Relaxed point defects in La2O3 (P-3m1)

Each is one defect in a periodic cell, named by the atoms that it adds and removes. Nearby atoms may have rearranged, and its site needn't be the most stable one. Unless it was free, the lattice is the bulk crystal's, which may come from another functional.

One interstitial N atom (La24NO36, charge -3), loosely relaxed in r2SCAN:
61
Lattice="7.8706 0 -6.1264 -3.9353 6.8161 -6.1264 3.9353 6.8161 6.1264" pbc="T T T"
O 3.962 9.1 -8.31
O 5.771 5.46 -8.158
O 1.941 5.673 -8.223
La 5.996 7.792 -7.795
La 3.83 4.45 -7.598
La 2.027 7.948 -7.58
O 0.001 6.824 -6.154
O 3.946 6.825 -6.148
O 7.865 6.818 -6.129
O 5.731 3.245 -6.042
O 5.842 10.466 -6.043
La 7.73 2.32 -4.686
La 5.844 5.7 -4.702
La 7.912 9.14 -4.701
La 4.042 9.194 -4.687
La 3.92 2.272 -4.585
La 5.906 12.518 -4.586
La -1.777 5.687 -4.492
La 1.871 5.85 -4.492
La -0.093 8.929 -4.491
O 0.13 4.323 -4.133
O 7.843 4.568 -4.057
O -2.227 7.96 -4.135
O 5.93 7.972 -4.06
O 2.1 8.183 -4.136
O 3.907 4.542 -3.978
O 7.878 11.395 -3.98
O 5.869 1.132 -3.856
O 3.944 11.397 -3.858
N 0.002 6.825 -3.084
O 5.931 5.696 -2.299
O 9.816 5.707 -2.3
O 7.863 9.067 -2.3
O -0.021 2.297 -2.189
O 3.925 9.067 -2.183
O 3.957 2.261 -2.095
O 1.969 12.529 -2.095
O 2.226 5.683 -2.025
O -0.131 9.321 -2.022
La 0.091 4.711 -1.667
La 1.774 7.957 -1.667
La 7.885 4.554 -1.572
La 5.902 7.946 -1.575
La 9.826 7.966 -1.572
La 1.943 1.196 -1.456
La 4.076 4.508 -1.473
La 3.896 11.321 -1.456
La -0.036 11.51 -1.472
O 6.076 3.586 -0.119
O 11.568 6.889 -0.117
O 5.965 9.993 -0.118
O 1.949 3.415 -0.021
O 7.869 6.822 -0.024
O 1.969 10.222 -0.014
O 4.168 6.751 0.085
La 1.983 5.623 1.424
La 3.966 8.949 1.439
La 5.912 5.672 1.542
O 3.952 4.526 2.148
O 1.963 7.923 2.064
O 5.926 7.932 2.265

One interstitial N atom (La24NO36, charge -1), loosely relaxed in r2SCAN:
61
Lattice="7.8706 0 -6.1264 -3.9353 6.8161 -6.1264 3.9353 6.8161 6.1264" pbc="T T T"
O 2.006 5.682 -8.293
O 3.998 9.076 -8.261
O 5.968 5.689 -8.15
La 3.945 4.537 -7.607
La 2.006 7.928 -7.613
La 5.99 7.977 -7.578
O 5.762 3.362 -6.182
O 1.963 3.42 -6.112
O 0.124 6.805 -6.09
O 3.886 6.816 -6.085
O 2.014 10.232 -6.122
O 6.002 10.336 -6.117
N -3.428 6.609 -5.732
La 5.909 5.652 -4.663
La 7.86 9.125 -4.673
La 3.989 2.25 -4.61
La 7.952 2.15 -4.603
La 2.019 5.704 -4.585
La 0.056 9.119 -4.564
La 3.945 9.117 -4.623
La 6.042 12.481 -4.591
La -1.832 5.657 -4.491
O 7.864 4.474 -4.069
O 5.897 7.931 -4.058
O 4.001 11.387 -3.99
O 5.947 1.13 -3.915
O 3.961 4.526 -3.941
O 2 7.977 -3.897
O 0.143 4.523 -3.836
O -1.815 8.009 -3.784
O 7.956 11.289 -3.844
O 9.768 5.661 -2.327
O 7.747 9.102 -2.258
O 0.009 2.285 -2.179
O 5.936 5.653 -2.237
O 3.96 9.114 -2.21
O 2.013 12.516 -2.224
O 3.968 2.258 -2.147
O 2.031 5.695 -2.083
O 0.084 9.195 -2.066
La 9.702 8.024 -1.667
La 7.89 4.536 -1.567
La 2 1.142 -1.513
La 3.983 4.526 -1.51
La 5.878 7.923 -1.539
La 2.018 7.99 -1.459
La 3.967 11.378 -1.512
La 0.01 11.486 -1.514
La 0.059 4.517 -1.449
O 11.181 7.011 -0.333
O 7.787 6.874 -0.085
O 2.021 3.325 -0.004
O 0.043 6.83 0.003
O 4.033 6.838 -0.046
O 2.163 10.254 0.018
La 1.964 5.667 1.456
La 5.968 5.712 1.488
La 3.989 9.119 1.514
O 3.967 4.584 2.133
O 1.96 7.97 2.058
O 5.946 7.966 2.174

One interstitial N atom (La24NO36, charge +1, atomic moments summing to 1.5 μB), loosely relaxed in r2SCAN:
61
Lattice="7.8706 0 -6.1264 -3.9353 6.8161 -6.1264 3.9353 6.8161 6.1264" pbc="T T T"
O 5.946 5.648 -8.259
O 1.901 5.683 -8.211
O 3.981 9.179 -8.235
La 3.921 4.585 -7.614
La 5.909 7.924 -7.613
La 2.056 7.981 -7.625
O 3.961 6.842 -6.174
O 7.449 13.133 -6.18
O 1.987 3.428 -6.138
O 5.98 3.385 -6.109
O -0.035 6.871 -6.126
O 5.931 10.277 -6.097
La 4.068 2.291 -4.69
La -0.013 9.024 -4.672
La 2.005 5.654 -4.63
La 5.936 5.76 -4.615
La 3.909 9.097 -4.608
La 7.863 9.165 -4.641
La 7.922 2.465 -4.483
La -1.898 5.642 -4.523
La 5.752 12.428 -4.464
O 6.034 1.105 -3.974
O 0.034 4.531 -3.967
O 3.994 4.572 -4.004
O 1.985 7.922 -3.984
O 5.903 8.013 -3.957
O 7.893 4.674 -3.927
O -1.995 7.929 -3.9
O 3.817 11.338 -3.874
O 7.856 11.434 -3.9
O 4.093 2.332 -2.261
O 9.893 5.734 -2.252
O 0.053 2.231 -2.235
O 2.002 5.655 -2.18
O 5.922 5.745 -2.155
O 0.008 8.999 -2.223
O 7.875 9.132 -2.17
O 1.874 12.563 -2.158
O 3.912 9.092 -2.131
La 2.158 1.244 -1.677
La -0.017 11.21 -1.655
La 9.8 8.014 -1.608
La 0.043 4.5 -1.498
La 3.997 4.571 -1.526
La 7.923 4.645 -1.472
La 1.96 7.911 -1.526
La 5.903 8.015 -1.509
La 3.845 11.372 -1.446
N 0.389 0.467 0.025
O 1.976 3.39 -0.05
O 5.92 3.428 0.003
O 0.017 6.844 -0.004
O 3.944 6.827 0.034
O 7.958 6.791 -0.016
O 1.925 10.279 -0.027
La 2.002 5.748 1.469
La 5.849 5.685 1.488
La 3.992 9.076 1.476
O 3.926 4.489 2.097
O 1.965 8.024 2.126
O 6.012 7.983 2.069

One interstitial N atom (La24NO36, charge +3), loosely relaxed in r2SCAN:
61
Lattice="7.8706 0 -6.1264 -3.9353 6.8161 -6.1264 3.9353 6.8161 6.1264" pbc="T T T"
N 4.537 5.904 -9.147
O 5.594 5.617 -8.455
O 2.047 5.563 -8.361
O 4.013 9.115 -8.255
La 2.047 7.873 -7.633
La 5.978 8.076 -7.612
La 3.714 4.376 -7.073
O 5.891 3.493 -6.201
O 7.707 6.858 -6.191
O 0.187 6.791 -6.132
O 3.909 6.793 -6.097
O 1.95 10.204 -6.108
O 6.078 10.267 -6.068
La -1.681 5.772 -5.192
La 5.828 12.571 -4.729
La 7.934 2.224 -4.59
La 5.912 5.695 -4.571
La 0.065 9.122 -4.645
La 3.914 9.068 -4.64
La 7.837 9.109 -4.592
La 3.941 2.185 -4.499
La 1.926 5.739 -4.486
O 3.899 4.501 -4.027
O 7.864 4.524 -3.967
O -1.871 7.858 -4.022
O 3.93 11.377 -4.043
O 5.938 1.132 -3.935
O -0.11 4.655 -3.896
O 1.966 7.976 -3.904
O 5.906 7.966 -3.944
O 8.141 11.708 -3.754
O -0.065 2.311 -2.22
O 9.789 5.718 -2.18
O -0.001 9.14 -2.212
O 3.911 9.085 -2.212
O 7.797 9.218 -2.172
O 3.959 2.237 -2.131
O 1.949 5.69 -2.094
O 5.885 5.669 -2.142
O 2.005 12.531 -2.082
La 4.002 11.33 -1.663
La 1.899 1.232 -1.579
La -0.04 11.41 -1.565
La 0.003 4.503 -1.452
La 3.931 4.524 -1.498
La 7.845 4.559 -1.532
La 5.833 7.941 -1.502
La 1.957 7.979 -1.482
La 9.784 8.001 -1.539
O 1.852 3.409 -0.093
O 11.776 6.823 -0.025
O 3.933 6.878 -0.005
O 5.76 10.188 0.005
O 7.916 6.863 0.069
O 1.903 10.276 0.06
La 1.936 5.695 1.505
La 5.87 5.713 1.483
La 3.87 9.138 1.493
O 3.909 4.589 2.118
O 1.885 7.961 2.136
O 5.857 7.979 2.182

One interstitial N atom (La24NO36, charge -2, atomic moments summing to 0.7 μB), loosely relaxed in r2SCAN:
61
Lattice="7.8706 0 -6.1264 -3.9353 6.8161 -6.1264 3.9353 6.8161 6.1264" pbc="T T T"
O 5.84 5.569 -8.292
O 1.961 5.664 -8.266
O 3.948 9.096 -8.318
La 5.962 7.87 -7.762
La 3.887 4.489 -7.631
La 2.008 7.937 -7.618
O 0.009 6.823 -6.172
O 5.766 3.325 -6.091
O 3.937 6.822 -6.146
O 7.86 6.82 -6.112
O 5.815 10.383 -6.05
La 7.754 2.314 -4.689
La 5.862 5.708 -4.667
La 7.89 9.124 -4.683
La 3.985 9.155 -4.654
La 3.923 2.284 -4.612
La -1.843 5.677 -4.587
La 5.895 12.506 -4.611
La 1.906 5.77 -4.524
La -0.087 8.969 -4.517
O 0.088 4.348 -4.127
O -2.184 7.978 -4.108
O 3.921 4.548 -3.966
O 7.842 4.559 -4.029
O 5.91 7.979 -4.02
O 2.032 8.073 -3.998
O 7.883 11.39 -4.006
O 5.872 1.131 -3.907
O 3.935 11.377 -3.88
N 0 6.822 -3.081
O 5.929 5.698 -2.251
O 9.817 5.698 -2.266
O 7.87 9.084 -2.28
O -0.018 2.295 -2.186
O 3.921 9.071 -2.154
O 3.961 2.268 -2.13
O 1.974 12.534 -2.12
O 2.183 5.664 -2.05
O -0.09 9.295 -2.028
La 0.087 4.672 -1.641
La 1.839 7.966 -1.575
La 9.827 7.963 -1.562
La 1.962 1.196 -1.483
La 4.051 4.511 -1.47
La 7.879 4.544 -1.548
La 5.911 7.957 -1.548
La 3.916 11.338 -1.477
La -0.017 11.492 -1.483
O 6.037 3.501 -0.069
O 11.637 6.871 -0.106
O 5.988 10.083 -0.108
O 1.962 3.411 -0.017
O 7.869 6.822 -0.019
O 1.97 10.229 -0.016
O 4.102 6.768 0.071
La 1.969 5.627 1.449
La 3.948 8.966 1.45
La 5.911 5.677 1.529
O 1.956 7.923 2.086
O 3.95 4.529 2.152
O 5.923 7.942 2.23

One interstitial N atom (La24NO36, atomic moments summing to 0.8 μB), loosely relaxed in r2SCAN:
61
Lattice="7.8706 0 -6.1264 -3.9353 6.8161 -6.1264 3.9353 6.8161 6.1264" pbc="T T T"
O 3.994 9.09 -8.277
O 1.945 5.668 -8.249
O 5.989 5.651 -8.19
La 3.941 4.586 -7.629
La 2.036 7.954 -7.611
La 5.968 7.963 -7.581
O 5.824 3.34 -6.176
O 2.004 3.405 -6.119
O 0.023 6.801 -6.085
O 3.926 6.803 -6.122
O 1.999 10.225 -6.122
O 5.889 10.285 -6.099
N -3.29 6.796 -6.034
La 7.854 9.181 -4.686
La 7.935 2.204 -4.59
La 4.023 2.288 -4.644
La 2.027 5.671 -4.593
La 5.943 5.687 -4.641
La 0.03 9.112 -4.568
La 3.934 9.081 -4.62
La -1.764 5.644 -4.482
La 5.803 12.455 -4.518
O 7.883 4.482 -4.047
O 5.922 7.955 -4.024
O 7.911 11.468 -3.998
O 5.96 1.122 -3.886
O 3.986 4.565 -3.949
O 1.975 7.941 -3.923
O 3.892 11.32 -3.938
O 0.14 4.471 -3.841
O -1.863 7.97 -3.805
O 9.805 5.695 -2.305
O 7.791 9.176 -2.283
O 2.001 12.515 -2.263
O 4.045 2.311 -2.184
O 5.963 5.695 -2.201
O 3.951 9.075 -2.178
O 0.028 2.18 -2.114
O 2.021 5.678 -2.111
O 0.064 9.17 -2.061
La 9.705 8.025 -1.655
La 2.134 1.17 -1.582
La 7.918 4.544 -1.549
La 4.005 4.554 -1.503
La 2 7.952 -1.48
La 5.904 7.967 -1.535
La 3.909 11.347 -1.474
La 0.022 11.459 -1.516
La 0.078 4.475 -1.435
O 11.128 6.784 -0.114
O 2.055 3.371 -0.01
O 0.04 6.821 -0.001
O 4.002 6.839 0.004
O 7.888 6.856 -0.041
O 2.116 10.29 0.033
La 1.977 5.685 1.467
La 5.906 5.695 1.482
La 4 9.064 1.514
O 1.944 8.007 2.072
O 5.988 7.977 2.138
O 3.95 4.561 2.162

One interstitial N atom (La24NO36, charge +2, atomic moments summing to 0.8 μB), loosely relaxed in r2SCAN:
61
Lattice="7.8706 0 -6.1264 -3.9353 6.8161 -6.1264 3.9353 6.8161 6.1264" pbc="T T T"
N 4.492 5.882 -9.181
O 5.67 5.624 -8.52
O 1.933 5.617 -8.3
O 4.006 9.118 -8.239
La 5.968 8.018 -7.66
La 2.034 7.899 -7.63
La 3.751 4.411 -7.217
O 5.869 3.463 -6.179
O 7.691 6.804 -6.225
O 0.103 6.822 -6.084
O 3.915 6.779 -6.104
O 1.973 10.234 -6.106
O 6.087 10.296 -6.038
La -1.748 5.789 -5.032
La 7.931 2.233 -4.582
La 5.897 5.687 -4.591
La 0.082 9.131 -4.643
La 3.932 9.088 -4.64
La 7.836 9.131 -4.579
La 5.849 12.557 -4.644
La 3.953 2.213 -4.531
La 1.943 5.73 -4.53
O 3.905 4.513 -3.992
O 7.862 4.534 -3.958
O -1.853 7.983 -4.013
O 5.907 7.964 -3.956
O 3.923 11.367 -4.01
O 5.934 1.151 -3.922
O -0.036 4.602 -3.946
O 1.985 7.977 -3.923
O 8.067 11.551 -3.726
O -0.062 2.294 -2.22
O 9.806 5.715 -2.184
O 0.016 9.134 -2.183
O 3.91 9.076 -2.205
O 3.955 2.252 -2.133
O 1.947 5.694 -2.13
O 5.89 5.679 -2.146
O 7.805 9.135 -2.149
O 1.979 12.548 -2.125
La 1.913 1.222 -1.573
La 3.939 11.328 -1.607
La -0.011 4.519 -1.493
La 3.924 4.54 -1.508
La 7.847 4.568 -1.521
La 5.84 7.949 -1.505
La 1.954 7.961 -1.492
La 9.792 7.992 -1.527
La -0.024 11.407 -1.543
O 1.839 3.449 -0.12
O 0.002 0.021 -0.004
O 3.924 6.864 -0.018
O 5.816 10.201 -0.034
O 1.932 10.29 0.037
O 7.937 6.83 0.084
La 1.946 5.684 1.506
La 5.887 5.709 1.501
La 3.871 9.125 1.491
O 3.913 4.589 2.128
O 1.883 7.955 2.119
O 5.868 7.992 2.16
